Relaxed surfaces of NaZn3GaSe5 (P212121)

Miller indices refer to the conventional cell with roughly a = 9.7 Å, b = 9.7 Å, c = 9.7 Å. A slab's termination, or an adsorbate's site, needn't be the most stable one. Unless it was free, the lattice is the bulk crystal's, which may come from another functional.

A (021) slab (20 Ga, 20 Na, 100 Se and 60 Zn atoms), relaxed in r2SCAN+rVV10 with the first 57 atoms held:
200
Lattice="9.591 0 0 0 21.6276 0 0 0 38.12" pbc="T T F"
Se 0.656 15.978 16.11
Se 0.387 11.987 16.208
Zn 1.896 13.862 16.208
Se 4.409 17.422 16.151
Se 6.026 21.093 16.249
Zn 6.486 18.665 16.293
Zn 1.69 0.766 16.487
Se 1.231 19.966 16.532
Se 9.204 2.009 16.63
Zn 6.692 5.57 16.573
Se 5.182 7.445 16.573
Se 5.452 3.453 16.67
Zn 1.137 9.827 16.998
Zn 7.901 12.84 17.123
Se 1.926 5.222 17.326
Se 8.935 8.335 17.711
Zn 2.899 18.536 17.659
Se 6.522 10.941 17.797
Na 5.846 15.625 17.922
Se 3.565 13.804 18.028
Na 8.541 20.962 18.06
Zn 3.659 3.766 18.293
Ga 9.266 16.321 18.263
Ga 5.12 0.023 18.417
Se 3.069 1.351 18.415
Se 7.665 18.137 18.386
Se 7.864 5.071 18.716
Ga 0.325 6.399 18.714
Se 2.87 9.913 18.744
Zn 8.454 2.656 18.837
Ga 4.471 11.729 18.867
Na 3.745 7.087 19.071
Se 8.36 14.245 19.102
Na 1.05 12.424 19.209
Se 1.727 17.108 19.334
Se 4.139 19.715 19.42
Zn 7.695 9.514 19.471
Se 6.721 1.2 19.805
Zn 3.105 15.21 20.008
Zn 5.932 18.223 20.132
Se 0.656 2.969 20.461
Se 4.409 4.413 20.501
Zn 1.896 0.852 20.558
Zn 6.486 5.656 20.643
Se 6.026 8.083 20.599
Se 0.387 20.605 20.558
Zn 1.69 9.384 20.837
Se 1.231 6.957 20.882
Zn 6.692 14.188 20.923
Se 5.182 16.063 20.923
Se 9.204 10.627 20.98
Se 5.452 12.071 21.02
Zn 1.137 18.445 21.349
Zn 7.901 21.457 21.473
Se 1.926 13.84 21.676
Zn 2.899 5.526 22.01
Se 8.935 16.953 22.061
Se 0.343 20.209 7.249
Se 0.321 16.275 7.55
Zn 1.482 18.333 7.975
Se 1.939 9.702 8.655
Zn 0.946 14.393 8.819
Se 8.923 12.682 8.938
Se 6.302 15.254 8.874
Zn 8.028 16.87 8.901
Na 5.852 20.09 9.239
Se 3.518 18.221 9.32
Se 7.534 0.767 9.404
Na 8.872 3.204 9.367
Ga 9.319 20.788 9.452
Se 2.945 5.784 9.591
Se 7.686 9.544 9.822
Ga 0.284 10.722 9.986
Se 2.928 14.263 10.118
Zn 2.777 8.141 10.215
Na 3.717 11.384 10.226
Ga 4.503 16.159 10.181
Ga 4.768 4.571 10.447
Se 8.312 18.671 10.423
Se 4.185 2.386 10.488
Se 1.781 21.582 10.475
Zn 7.556 13.928 10.603
Zn 8.143 7.439 10.674
Se 7.005 5.341 10.815
Na 1.085 16.907 10.796
Zn 6.054 1.053 11.315
Zn 3.078 19.745 11.295
Zn 1.907 5.16 11.764
Se 0.638 7.317 11.823
Se 0.425 3.302 11.934
Se 4.384 8.748 11.917
Zn 6.473 10.054 11.859
Se 5.965 12.464 11.855
Se 1.158 11.301 12.213
Zn 1.638 13.705 12.16
Se 9.129 14.955 12.209
Zn 6.661 18.619 12.239
Se 5.199 20.525 12.194
Se 5.452 16.479 12.337
Zn 1.223 1.057 12.548
Zn 7.956 4.184 12.824
Se 1.99 18.327 13.026
Se 6.543 2.317 13.433
Zn 2.913 9.996 13.35
Se 8.939 21.338 13.354
Se 3.6 5.166 13.625
Na 5.884 6.97 13.614
Na 8.494 12.343 13.699
Zn 3.658 16.784 13.948
Ga 9.287 7.763 14.021
Se 7.621 9.511 14.004
Ga 5.096 13.061 14.042
Se 3.035 14.373 14.056
Se 2.871 1.29 14.397
Zn 8.463 15.673 14.448
Se 7.862 18.076 14.367
Ga 0.309 19.419 14.374
Ga 4.491 3.072 14.503
Na 3.773 20.119 14.7
Se 8.375 5.647 14.755
Na 1.075 3.759 14.859
Se 1.765 8.499 15.013
Zn 7.713 0.88 15.111
Se 4.138 11.147 15.11
Se 6.729 14.203 15.425
Zn 3.125 6.565 15.645
Zn 5.912 9.618 15.782
Se 6.535 19.552 22.14
Na 5.859 2.611 22.237
Se 3.564 0.787 22.408
Na 8.548 7.96 22.398
Ga 9.274 3.331 22.609
Se 7.688 5.158 22.731
Zn 3.669 12.409 22.676
Ga 5.096 8.635 22.752
Se 3.066 9.989 22.759
Se 7.833 13.703 23.078
Ga 0.314 15.023 23.085
Se 2.84 18.557 23.134
Zn 8.434 11.292 23.174
Ga 4.489 20.316 23.178
Se 8.411 1.246 23.444
Na 3.692 15.745 23.431
Na 1.086 21.07 23.575
Se 1.738 4.082 23.69
Se 4.131 6.714 23.775
Zn 7.683 18.069 23.813
Se 6.76 9.738 24.11
Zn 3.097 2.18 24.422
Zn 5.978 5.303 24.508
Se 0.634 11.6 24.795
Se 0.353 7.606 24.915
Zn 1.853 9.483 24.867
Se 4.321 13.113 24.918
Se 5.925 16.772 24.942
Zn 6.415 14.387 24.962
Se 5.248 3.054 25.1
Se 9.166 19.289 25.231
Zn 6.832 1.261 25.318
Se 1.194 15.637 25.266
Zn 1.731 18.086 25.297
Se 5.482 20.8 25.364
Zn 1.107 5.438 25.651
Zn 7.857 8.374 25.872
Se 2.002 0.826 26.12
Na 5.893 11.213 26.336
Se 8.916 4.016 26.521
Zn 2.746 14.167 26.521
Se 6.501 6.499 26.64
Se 3.497 9.449 26.708
Zn 7.462 19.828 26.838
Ga 9.259 11.942 26.945
Na 8.543 16.7 26.907
Se 7.696 13.83 27.016
Zn 3.734 20.906 27.072
Ga 5.03 17.372 27.178
Se 2.941 18.628 27.287
Se 7.98 0.605 27.441
Ga 0.367 2.064 27.375
Se 2.814 5.628 27.422
Na 4.967 4.009 27.633
Ga 4.48 7.426 27.71
Se 8.255 9.887 27.809
Na 1 8.064 27.951
Se 4.093 15.385 28.208
Zn 3.215 11.247 28.266
Se 1.472 12.83 28.253
Zn 5.719 13.695 28.327
Se 6.741 18.329 28.499
Zn 7.859 5.057 28.628
Zn 6.412 1.561 28.975
Zn 1.245 5.014 29.172
Zn 6.251 9.75 29.193
Se 4.656 21.537 29.281
Zn 3.03 1.465 29.431
Se 5.099 11.807 29.614
Se 1.062 2.592 29.673
Se 6.389 3.652 29.915
Se 9.247 6.503 29.9
Se 5.115 7.84 29.907
